Relaxed structures from a DFT study of the etch step *GeF2 + HCl(g) → *GeF2-Cl + H (on 1 O) (HCl splitting its H-Cl bond) on fluorinated rutile GeO2(110), with 5.6 terminal F and 5.6 bridging F per nm²

They can include metastable forms, forms that only their symmetry keeps from distorting, and reference structures, such as a clean host or a free molecule. Many lattices were held, and may come from another functional. Learned potentials proposed many of the starting structures, and made any amorphous part.

A slab (1 Cl, 24 F, 48 Ge, 1 H and 84 O atoms), relaxed in r2SCAN+rVV10 with the first 78 atoms held:
158
Lattice="10.6193 0 0 3.3333 10.0826 0 0 0 27.5" pbc="T T F"
F 0 0 6
F 2.326 1.68 6
F 4.652 3.361 6
F 6.977 5.041 6
F 9.302 6.722 6
F 11.627 8.402 6
F 6.473 0.841 6.663
F 8.798 2.521 6.663
F 11.123 4.201 6.662
F 2.83 5.882 6.662
F 5.155 7.562 6.662
F 7.481 9.243 6.663
Ge 0 0.001 7.717
Ge 2.326 1.681 7.717
Ge 4.651 3.361 7.717
Ge 6.977 5.042 7.717
Ge 9.302 6.722 7.717
Ge 11.627 8.403 7.717
O 8.725 0.173 7.83
O 4.22 1.508 7.831
O 11.05 1.853 7.83
O 6.546 3.189 7.831
O 2.756 3.534 7.83
O 8.871 4.869 7.831
O 5.082 5.214 7.83
O 11.196 6.55 7.83
O 7.407 6.895 7.83
O 2.903 8.23 7.83
O 9.733 8.575 7.83
O 5.228 9.91 7.83
Ge 5.31 0.001 7.934
Ge 7.635 1.681 7.933
Ge 9.961 3.361 7.933
Ge 1.667 5.042 7.933
Ge 3.992 6.722 7.933
Ge 6.318 8.403 7.933
O 6.473 0.841 9.081
O 8.798 2.521 9.081
O 11.123 4.201 9.081
O 2.829 5.882 9.081
O 5.155 7.562 9.081
O 7.48 9.243 9.081
O 0.001 0 9.687
O 2.326 1.681 9.687
O 4.651 3.361 9.687
O 6.977 5.041 9.687
O 9.302 6.722 9.687
O 11.628 8.402 9.687
Ge 1.163 0.84 10.883
Ge 3.489 2.521 10.883
Ge 5.814 4.201 10.883
Ge 8.139 5.882 10.883
Ge 10.465 7.562 10.883
Ge 12.79 9.243 10.883
O 8.341 0.704 10.957
Ge 6.473 0.84 11.008
O 4.604 0.977 10.957
O 10.666 2.385 10.957
Ge 8.798 2.521 11.009
O 6.93 2.657 10.957
O 2.373 4.065 10.957
Ge 11.123 4.201 11.009
O 9.255 4.338 10.958
O 4.698 5.745 10.957
Ge 2.83 5.882 11.008
O 11.58 6.018 10.957
O 7.023 7.426 10.957
Ge 5.155 7.562 11.008
O 3.287 7.699 10.958
O 9.349 9.106 10.957
Ge 7.481 9.243 11.008
O 5.612 9.379 10.957
O 0 0.001 12.112
O 2.326 1.681 12.112
O 4.651 3.361 12.112
O 6.976 5.042 12.112
O 9.302 6.722 12.112
O 11.627 8.403 12.112
O 6.472 0.841 12.887
O 8.798 2.522 12.887
O 11.123 4.203 12.888
O 2.829 5.883 12.888
O 5.154 7.564 12.888
O 7.479 9.243 12.887
Ge 10.619 0.002 13.99
O 8.75 0.139 14.042
O 4.194 1.546 14.042
Ge 2.325 1.683 13.99
O 11.075 1.819 14.042
O 6.519 3.225 14.04
Ge 4.65 3.363 13.992
O 2.781 3.5 14.042
O 8.844 4.906 14.042
Ge 6.975 5.043 13.992
O 5.107 5.18 14.041
O 11.169 6.587 14.042
Ge 9.301 6.724 13.99
O 7.432 6.86 14.042
O 2.876 8.268 14.042
Ge 11.626 8.404 13.99
O 9.757 8.541 14.042
O 5.201 9.948 14.042
Ge 5.308 0.002 14.116
Ge 7.634 1.683 14.114
Ge 9.96 3.364 14.116
Ge 12.285 5.044 14.118
Ge 3.991 6.724 14.117
Ge 6.316 8.404 14.118
O 6.471 0.844 15.314
O 8.796 2.523 15.314
O 11.121 4.203 15.316
O 2.828 5.884 15.316
O 5.154 7.564 15.316
O 7.48 9.246 15.316
O 10.619 0.003 15.918
O 2.326 1.682 15.919
O 4.653 3.363 15.919
O 6.975 5.04 15.919
O 9.301 6.723 15.919
O 11.625 8.404 15.918
Ge 1.163 0.842 17.07
Ge 3.487 2.525 17.07
Ge 5.811 4.205 17.078
Ge 8.136 5.884 17.069
Ge 10.463 7.563 17.07
Ge 12.79 9.243 17.067
O 8.366 0.67 17.17
O 4.58 1.015 17.177
O 10.69 2.35 17.174
O 6.903 2.695 17.183
O 2.395 4.032 17.171
O 9.227 4.373 17.177
O 4.722 5.712 17.174
O 11.552 6.057 17.174
O 7.048 7.394 17.17
O 3.259 7.737 17.172
O 9.375 9.073 17.174
O 5.585 9.418 17.174
Ge 6.471 0.841 17.278
Ge 8.798 2.523 17.278
Ge 11.122 4.204 17.286
Ge 2.828 5.884 17.287
Ge 5.154 7.565 17.287
Ge 7.478 9.245 17.286
F 10.616 0.003 18.343
F 2.324 1.683 18.342
F 4.64 3.362 18.338
F 6.98 5.052 18.339
F 9.301 6.725 18.342
F 11.627 8.406 18.343
F 6.488 0.836 19.009
F 8.798 2.506 19.008
F 11.12 4.201 19.008
F 2.827 5.885 19.008
F 5.154 7.567 19.008
F 7.483 9.245 19.008
H 7.01 2.504 20.477
Cl 6.357 3.431 21.079

A slab (1 Cl, 24 F, 48 Ge, 1 H and 84 O atoms), relaxed in r2SCAN+rVV10 with the first 78 atoms held:
158
Lattice="10.6193 0 0 3.3333 10.0826 0 0 0 27.5" pbc="T T F"
F 0 0 6
F 2.326 1.68 6
F 4.652 3.361 6
F 6.977 5.041 6
F 9.302 6.722 6
F 11.627 8.402 6
F 6.473 0.841 6.663
F 8.798 2.521 6.663
F 11.123 4.201 6.662
F 2.83 5.882 6.662
F 5.155 7.562 6.662
F 7.481 9.243 6.663
Ge 0 0.001 7.717
Ge 2.326 1.681 7.717
Ge 4.651 3.361 7.717
Ge 6.977 5.042 7.717
Ge 9.302 6.722 7.717
Ge 11.627 8.403 7.717
O 8.725 0.173 7.83
O 4.22 1.508 7.831
O 11.05 1.853 7.83
O 6.546 3.189 7.831
O 2.756 3.534 7.83
O 8.871 4.869 7.831
O 5.082 5.214 7.83
O 11.196 6.55 7.83
O 7.407 6.895 7.83
O 2.903 8.23 7.83
O 9.733 8.575 7.83
O 5.228 9.91 7.83
Ge 5.31 0.001 7.934
Ge 7.635 1.681 7.933
Ge 9.961 3.361 7.933
Ge 1.667 5.042 7.933
Ge 3.992 6.722 7.933
Ge 6.318 8.403 7.933
O 6.473 0.841 9.081
O 8.798 2.521 9.081
O 11.123 4.201 9.081
O 2.829 5.882 9.081
O 5.155 7.562 9.081
O 7.48 9.243 9.081
O 0.001 0 9.687
O 2.326 1.681 9.687
O 4.651 3.361 9.687
O 6.977 5.041 9.687
O 9.302 6.722 9.687
O 11.628 8.402 9.687
Ge 1.163 0.84 10.883
Ge 3.489 2.521 10.883
Ge 5.814 4.201 10.883
Ge 8.139 5.882 10.883
Ge 10.465 7.562 10.883
Ge 12.79 9.243 10.883
O 8.341 0.704 10.957
Ge 6.473 0.84 11.008
O 4.604 0.977 10.957
O 10.666 2.385 10.957
Ge 8.798 2.521 11.009
O 6.93 2.657 10.957
O 2.373 4.065 10.957
Ge 11.123 4.201 11.009
O 9.255 4.338 10.958
O 4.698 5.745 10.957
Ge 2.83 5.882 11.008
O 11.58 6.018 10.957
O 7.023 7.426 10.957
Ge 5.155 7.562 11.008
O 3.287 7.699 10.958
O 9.349 9.106 10.957
Ge 7.481 9.243 11.008
O 5.612 9.379 10.957
O 0 0.001 12.112
O 2.326 1.681 12.112
O 4.651 3.361 12.112
O 6.976 5.042 12.112
O 9.302 6.722 12.112
O 11.627 8.403 12.112
O 6.466 0.845 12.891
O 8.796 2.529 12.891
O 11.124 4.2 12.876
O 2.842 5.871 12.876
O 5.161 7.547 12.876
O 7.482 9.241 12.876
Ge 0.003 0 13.978
O 8.75 0.138 14.025
Ge 2.331 1.685 13.997
O 11.074 1.821 14.04
Ge 4.661 3.364 14.028
Ge 6.971 5.033 14.027
O 11.163 6.585 14.022
Ge 9.296 6.718 13.998
O 2.875 8.269 14.012
Ge 11.627 8.399 13.978
O 9.756 8.542 14.04
O 5.206 9.954 14.022
O 4.211 1.554 14.075
Ge 7.644 1.669 14.098
O 6.519 3.225 14.081
Ge 9.968 3.364 14.121
O 2.809 3.499 14.073
O 8.83 4.893 14.075
Ge 1.668 5.046 14.102
O 5.114 5.171 14.101
Ge 3.985 6.732 14.115
O 7.424 6.834 14.073
Ge 6.313 8.403 14.101
Ge 8.639 10.077 14.12
O 6.486 0.868 15.318
O 8.768 2.517 15.318
O 11.153 4.187 15.282
O 2.807 5.902 15.283
O 5.143 7.591 15.283
O 7.485 9.21 15.281
O 2.335 1.656 15.916
O 9.323 6.705 15.917
O 11.636 8.411 15.888
O 13.942 10.079 15.888
O 4.713 3.347 16.119
O 6.971 4.979 16.119
Ge 1.161 0.79 17.045
O 4.648 5.815 17.027
Ge 10.514 7.548 17.045
O 8.361 0.677 17.137
O 4.598 0.898 17.063
O 10.732 2.315 17.116
Ge 3.467 2.44 17.122
O 2.406 4.025 17.146
O 9.332 4.319 17.063
Ge 8.223 5.877 17.122
O 11.579 6.044 17.12
O 7.052 7.382 17.145
O 3.241 7.763 17.139
O 9.395 9.022 17.115
Ge 12.791 9.242 17.052
O 5.589 9.389 17.119
Ge 6.46 0.721 17.237
Ge 8.916 2.496 17.237
Ge 11.175 4.181 17.272
Ge 5.704 4.353 17.304
Ge 2.803 5.906 17.259
Ge 5.141 7.595 17.259
Ge 7.484 9.188 17.271
O 6.897 2.703 17.498
F 11.654 8.431 18.319
F 13.918 10.067 18.32
F 2.154 1.519 18.353
F 9.51 6.836 18.353
H 6.945 2.635 18.492
F 4.143 2.695 18.671
F 7.769 5.317 18.672
F 6.494 0.779 18.976
F 8.85 2.482 18.977
F 11.134 4.177 18.992
F 2.807 5.921 18.98
F 5.126 7.597 18.979
F 7.502 9.225 18.991
Cl 5.547 4.57 19.438

A slab (1 Cl, 24 F, 48 Ge, 1 H and 84 O atoms), relaxed in r2SCAN+rVV10 with the first 78 atoms held:
158
Lattice="10.6193 0 0 3.3333 10.0826 0 0 0 27.5" pbc="T T F"
F 0 0 6
F 2.326 1.68 6
F 4.652 3.361 6
F 6.977 5.041 6
F 9.302 6.722 6
F 11.627 8.402 6
F 6.473 0.841 6.663
F 8.798 2.521 6.663
F 11.123 4.201 6.662
F 2.83 5.882 6.662
F 5.155 7.562 6.662
F 7.481 9.243 6.663
Ge 0 0.001 7.717
Ge 2.326 1.681 7.717
Ge 4.651 3.361 7.717
Ge 6.977 5.042 7.717
Ge 9.302 6.722 7.717
Ge 11.627 8.403 7.717
O 8.725 0.173 7.83
O 4.22 1.508 7.831
O 11.05 1.853 7.83
O 6.546 3.189 7.831
O 2.756 3.534 7.83
O 8.871 4.869 7.831
O 5.082 5.214 7.83
O 11.196 6.55 7.83
O 7.407 6.895 7.83
O 2.903 8.23 7.83
O 9.733 8.575 7.83
O 5.228 9.91 7.83
Ge 5.31 0.001 7.934
Ge 7.635 1.681 7.933
Ge 9.961 3.361 7.933
Ge 1.667 5.042 7.933
Ge 3.992 6.722 7.933
Ge 6.318 8.403 7.933
O 6.473 0.841 9.081
O 8.798 2.521 9.081
O 11.123 4.201 9.081
O 2.829 5.882 9.081
O 5.155 7.562 9.081
O 7.48 9.243 9.081
O 0.001 0 9.687
O 2.326 1.681 9.687
O 4.651 3.361 9.687
O 6.977 5.041 9.687
O 9.302 6.722 9.687
O 11.628 8.402 9.687
Ge 1.163 0.84 10.883
Ge 3.489 2.521 10.883
Ge 5.814 4.201 10.883
Ge 8.139 5.882 10.883
Ge 10.465 7.562 10.883
Ge 12.79 9.243 10.883
O 8.341 0.704 10.957
Ge 6.473 0.84 11.008
O 4.604 0.977 10.957
O 10.666 2.385 10.957
Ge 8.798 2.521 11.009
O 6.93 2.657 10.957
O 2.373 4.065 10.957
Ge 11.123 4.201 11.009
O 9.255 4.338 10.958
O 4.698 5.745 10.957
Ge 2.83 5.882 11.008
O 11.58 6.018 10.957
O 7.023 7.426 10.957
Ge 5.155 7.562 11.008
O 3.287 7.699 10.958
O 9.349 9.106 10.957
Ge 7.481 9.243 11.008
O 5.612 9.379 10.957
O 0 0.001 12.112
O 2.326 1.681 12.112
O 4.651 3.361 12.112
O 6.976 5.042 12.112
O 9.302 6.722 12.112
O 11.627 8.403 12.112
O 6.473 0.839 12.887
O 8.799 2.52 12.888
O 11.124 4.201 12.887
O 2.83 5.881 12.888
O 5.155 7.562 12.888
O 7.481 9.241 12.888
Ge 0.001 0 13.99
O 8.751 0.137 14.043
O 4.195 1.543 14.041
Ge 2.326 1.68 13.99
O 11.076 1.817 14.043
O 6.521 3.223 14.039
Ge 4.652 3.361 13.991
O 2.783 3.497 14.043
O 8.846 4.904 14.041
Ge 6.977 5.041 13.992
O 5.108 5.178 14.042
O 11.171 6.585 14.041
Ge 9.302 6.721 13.991
O 7.434 6.858 14.044
O 2.877 8.265 14.042
Ge 11.628 8.402 13.99
O 9.759 8.539 14.043
O 5.203 9.946 14.041
Ge 5.309 -0.001 14.116
Ge 7.636 1.681 14.115
Ge 9.962 3.361 14.117
Ge 1.668 5.041 14.117
Ge 3.993 6.721 14.117
Ge 6.318 8.402 14.118
O 6.472 0.842 15.315
O 8.796 2.521 15.316
O 11.123 4.201 15.316
O 2.83 5.882 15.316
O 5.155 7.562 15.316
O 7.481 9.244 15.317
O 0.002 -0.001 15.918
O 2.328 1.678 15.918
O 4.655 3.359 15.918
O 6.977 5.036 15.919
O 9.302 6.72 15.919
O 11.627 8.401 15.918
Ge 1.165 0.839 17.071
Ge 3.489 2.521 17.068
Ge 5.813 4.202 17.078
Ge 8.138 5.88 17.07
Ge 10.466 7.559 17.07
Ge 12.792 9.24 17.068
O 8.367 0.666 17.171
O 4.583 1.012 17.18
O 10.693 2.346 17.172
O 6.903 2.69 17.186
O 2.397 4.029 17.169
O 9.229 4.37 17.176
O 4.725 5.709 17.174
O 11.554 6.053 17.174
O 7.05 7.391 17.171
O 3.261 7.734 17.173
O 9.377 9.07 17.175
O 5.587 9.415 17.175
Ge 6.474 0.837 17.276
Ge 8.801 2.52 17.282
Ge 11.124 4.2 17.286
Ge 2.83 5.88 17.287
Ge 5.156 7.561 17.288
Ge 7.481 9.241 17.287
F 2.327 1.68 18.341
F 4.639 3.359 18.337
F 6.981 5.048 18.339
F 9.303 6.722 18.342
F 11.629 8.403 18.343
F 3.332 10.081 18.342
F 6.489 0.827 19.011
F 8.8 2.503 19.009
F 11.122 4.196 19.007
F 2.829 5.882 19.007
F 5.156 7.564 19.008
F 7.486 9.242 19.009
H 6.726 2.347 20.435
Cl 6.265 3.378 21.045

A slab (1 Cl, 24 F, 48 Ge, 1 H and 84 O atoms), relaxed in r2SCAN+rVV10 with the first 78 atoms held:
158
Lattice="10.6193 0 0 3.3333 10.0826 0 0 0 27.5" pbc="T T F"
F 0 0 6
F 2.326 1.68 6
F 4.652 3.361 6
F 6.977 5.041 6
F 9.302 6.722 6
F 11.627 8.402 6
F 6.473 0.841 6.663
F 8.798 2.521 6.663
F 11.123 4.201 6.662
F 2.83 5.882 6.662
F 5.155 7.562 6.662
F 7.481 9.243 6.663
Ge 0 0.001 7.717
Ge 2.326 1.681 7.717
Ge 4.651 3.361 7.717
Ge 6.977 5.042 7.717
Ge 9.302 6.722 7.717
Ge 11.627 8.403 7.717
O 8.725 0.173 7.83
O 4.22 1.508 7.831
O 11.05 1.853 7.83
O 6.546 3.189 7.831
O 2.756 3.534 7.83
O 8.871 4.869 7.831
O 5.082 5.214 7.83
O 11.196 6.55 7.83
O 7.407 6.895 7.83
O 2.903 8.23 7.83
O 9.733 8.575 7.83
O 5.228 9.91 7.83
Ge 5.31 0.001 7.934
Ge 7.635 1.681 7.933
Ge 9.961 3.361 7.933
Ge 1.667 5.042 7.933
Ge 3.992 6.722 7.933
Ge 6.318 8.403 7.933
O 6.473 0.841 9.081
O 8.798 2.521 9.081
O 11.123 4.201 9.081
O 2.829 5.882 9.081
O 5.155 7.562 9.081
O 7.48 9.243 9.081
O 0.001 0 9.687
O 2.326 1.681 9.687
O 4.651 3.361 9.687
O 6.977 5.041 9.687
O 9.302 6.722 9.687
O 11.628 8.402 9.687
Ge 1.163 0.84 10.883
Ge 3.489 2.521 10.883
Ge 5.814 4.201 10.883
Ge 8.139 5.882 10.883
Ge 10.465 7.562 10.883
Ge 12.79 9.243 10.883
O 8.341 0.704 10.957
Ge 6.473 0.84 11.008
O 4.604 0.977 10.957
O 10.666 2.385 10.957
Ge 8.798 2.521 11.009
O 6.93 2.657 10.957
O 2.373 4.065 10.957
Ge 11.123 4.201 11.009
O 9.255 4.338 10.958
O 4.698 5.745 10.957
Ge 2.83 5.882 11.008
O 11.58 6.018 10.957
O 7.023 7.426 10.957
Ge 5.155 7.562 11.008
O 3.287 7.699 10.958
O 9.349 9.106 10.957
Ge 7.481 9.243 11.008
O 5.612 9.379 10.957
O 0 0.001 12.112
O 2.326 1.681 12.112
O 4.651 3.361 12.112
O 6.976 5.042 12.112
O 9.302 6.722 12.112
O 11.627 8.403 12.112
O 6.473 0.84 12.887
O 8.798 2.521 12.888
O 11.123 4.202 12.888
O 2.829 5.882 12.888
O 5.155 7.563 12.888
O 7.481 9.243 12.888
Ge 0 0.001 13.991
O 8.751 0.137 14.042
O 4.194 1.544 14.043
Ge 2.326 1.681 13.991
O 11.076 1.818 14.042
O 6.52 3.225 14.041
Ge 4.651 3.362 13.992
O 2.782 3.498 14.041
O 8.845 4.905 14.043
Ge 6.976 5.042 13.992
O 5.107 5.179 14.04
O 11.171 6.585 14.043
Ge 9.302 6.722 13.991
O 7.433 6.859 14.042
O 2.877 8.266 14.043
Ge 11.627 8.403 13.991
O 9.759 8.539 14.042
O 5.202 9.946 14.043
Ge 5.31 0.001 14.118
Ge 7.635 1.681 14.117
Ge 9.961 3.362 14.118
Ge 1.667 5.041 14.117
Ge 3.992 6.722 14.116
Ge 6.318 8.403 14.117
O 6.473 0.841 15.316
O 8.798 2.521 15.316
O 11.125 4.202 15.317
O 2.831 5.882 15.316
O 5.155 7.561 15.316
O 7.48 9.242 15.316
O 0.001 0.001 15.919
O 2.325 1.683 15.919
O 4.65 3.366 15.918
O 6.973 5.044 15.918
O 9.301 6.724 15.919
O 11.627 8.402 15.919
Ge 1.163 0.842 17.071
Ge 3.489 2.522 17.069
Ge 5.815 4.2 17.076
Ge 8.139 5.882 17.069
Ge 10.463 7.564 17.071
Ge 12.788 9.245 17.068
O 8.366 0.669 17.173
O 4.578 1.012 17.17
O 10.693 2.349 17.175
O 6.903 2.694 17.173
O 2.399 4.033 17.18
O 9.231 4.374 17.17
O 4.723 5.71 17.185
O 11.556 6.057 17.177
O 7.046 7.391 17.178
O 3.26 7.735 17.174
O 9.375 9.071 17.175
O 5.584 9.415 17.176
Ge 6.472 0.842 17.288
Ge 8.798 2.523 17.287
Ge 11.123 4.202 17.288
Ge 2.828 5.883 17.284
Ge 5.155 7.564 17.284
Ge 7.481 9.244 17.287
F 10.617 0.002 18.343
F 2.326 1.681 18.342
F 4.647 3.352 18.338
F 6.987 5.044 18.338
F 9.302 6.722 18.342
F 11.628 8.406 18.343
F 6.472 0.844 19.009
F 8.798 2.523 19.008
F 11.123 4.205 19.01
F 2.832 5.899 19.014
F 5.141 7.567 19.014
F 7.479 9.245 19.008
H 4.61 5.829 20.492
Cl 5.3 4.91 21.064

A slab (1 Cl, 24 F, 48 Ge, 1 H and 84 O atoms), relaxed in r2SCAN+rVV10 with the first 78 atoms held:
158
Lattice="10.6193 0 0 3.3333 10.0826 0 0 0 27.5" pbc="T T F"
F 0 0 6
F 2.326 1.68 6
F 4.652 3.361 6
F 6.977 5.041 6
F 9.302 6.722 6
F 11.627 8.402 6
F 6.473 0.841 6.663
F 8.798 2.521 6.663
F 11.123 4.201 6.662
F 2.83 5.882 6.662
F 5.155 7.562 6.662
F 7.481 9.243 6.663
Ge 0 0.001 7.717
Ge 2.326 1.681 7.717
Ge 4.651 3.361 7.717
Ge 6.977 5.042 7.717
Ge 9.302 6.722 7.717
Ge 11.627 8.403 7.717
O 8.725 0.173 7.83
O 4.22 1.508 7.831
O 11.05 1.853 7.83
O 6.546 3.189 7.831
O 2.756 3.534 7.83
O 8.871 4.869 7.831
O 5.082 5.214 7.83
O 11.196 6.55 7.83
O 7.407 6.895 7.83
O 2.903 8.23 7.83
O 9.733 8.575 7.83
O 5.228 9.91 7.83
Ge 5.31 0.001 7.934
Ge 7.635 1.681 7.933
Ge 9.961 3.361 7.933
Ge 1.667 5.042 7.933
Ge 3.992 6.722 7.933
Ge 6.318 8.403 7.933
O 6.473 0.841 9.081
O 8.798 2.521 9.081
O 11.123 4.201 9.081
O 2.829 5.882 9.081
O 5.155 7.562 9.081
O 7.48 9.243 9.081
O 0.001 0 9.687
O 2.326 1.681 9.687
O 4.651 3.361 9.687
O 6.977 5.041 9.687
O 9.302 6.722 9.687
O 11.628 8.402 9.687
Ge 1.163 0.84 10.883
Ge 3.489 2.521 10.883
Ge 5.814 4.201 10.883
Ge 8.139 5.882 10.883
Ge 10.465 7.562 10.883
Ge 12.79 9.243 10.883
O 8.341 0.704 10.957
Ge 6.473 0.84 11.008
O 4.604 0.977 10.957
O 10.666 2.385 10.957
Ge 8.798 2.521 11.009
O 6.93 2.657 10.957
O 2.373 4.065 10.957
Ge 11.123 4.201 11.009
O 9.255 4.338 10.958
O 4.698 5.745 10.957
Ge 2.83 5.882 11.008
O 11.58 6.018 10.957
O 7.023 7.426 10.957
Ge 5.155 7.562 11.008
O 3.287 7.699 10.958
O 9.349 9.106 10.957
Ge 7.481 9.243 11.008
O 5.612 9.379 10.957
O 0 0.001 12.112
O 2.326 1.681 12.112
O 4.651 3.361 12.112
O 6.976 5.042 12.112
O 9.302 6.722 12.112
O 11.627 8.403 12.112
O 6.479 0.837 12.896
O 8.802 2.519 12.895
O 11.118 4.206 12.887
O 2.827 5.889 12.896
O 5.156 7.564 12.897
O 7.483 9.227 12.886
O 4.178 1.521 14.007
Ge 2.314 1.673 13.97
O 11.056 1.81 14.046
O 6.532 3.234 14.028
O 2.756 3.488 14.008
O 8.858 4.914 14.017
Ge 6.975 5.049 13.962
O 5.119 5.185 14.006
Ge 9.317 6.727 13.978
Ge 11.636 8.407 13.989
O 5.191 9.93 14.045
Ge 13.949 10.078 13.991
Ge 5.299 0.012 14.112
O 8.75 0.143 14.058
Ge 7.631 1.699 14.118
Ge 4.645 3.361 14.056
Ge 9.954 3.37 14.121
Ge 1.68 5.029 14.12
O 11.189 6.592 14.053
Ge 4.008 6.701 14.126
O 7.444 6.859 14.055
O 2.882 8.263 14.057
Ge 6.317 8.392 14.124
O 9.771 8.552 14.055
O 6.465 0.892 15.335
O 8.751 2.56 15.349
O 11.119 4.206 15.315
O 2.874 5.856 15.342
O 5.167 7.511 15.346
O 7.484 9.236 15.31
O 2.282 1.651 15.879
O 4.64 3.357 15.867
O 7.026 5.031 15.885
O 9.345 6.741 15.9
O 11.655 8.423 15.942
O 13.944 10.076 15.948
H 6.864 4.089 16.186
Ge 3.506 2.532 16.889
Ge 8.184 5.906 17.01
Ge 1.168 0.833 17.09
O 4.563 0.989 17.126
O 2.376 4.021 17.143
O 7.074 7.389 17.125
Ge 10.493 7.578 17.079
Ge 12.806 9.241 17.093
O 8.321 0.742 17.206
O 10.674 2.345 17.191
O 9.253 4.387 17.162
O 11.581 6.068 17.184
O 3.312 7.672 17.214
O 9.4 9.09 17.18
O 5.582 9.385 17.18
Ge 6.432 0.874 17.279
Ge 8.805 2.555 17.345
Ge 11.136 4.205 17.279
Ge 2.856 5.833 17.319
Ge 5.193 7.525 17.326
Ge 7.484 9.243 17.269
O 6.792 2.943 17.384
O 4.84 5.559 17.444
F 2.28 1.638 18.298
F 9.361 6.767 18.323
Ge 5.761 4.225 18.398
F 11.676 8.44 18.365
F 13.917 10.057 18.368
F 4.297 3.096 18.474
F 7.31 5.301 18.505
F 6.405 0.94 19.006
F 11.118 4.209 19.004
F 2.821 5.818 19.049
F 7.502 9.221 18.993
F 8.789 2.584 19.07
F 5.24 7.556 19.054
Cl 5.778 4.218 20.486
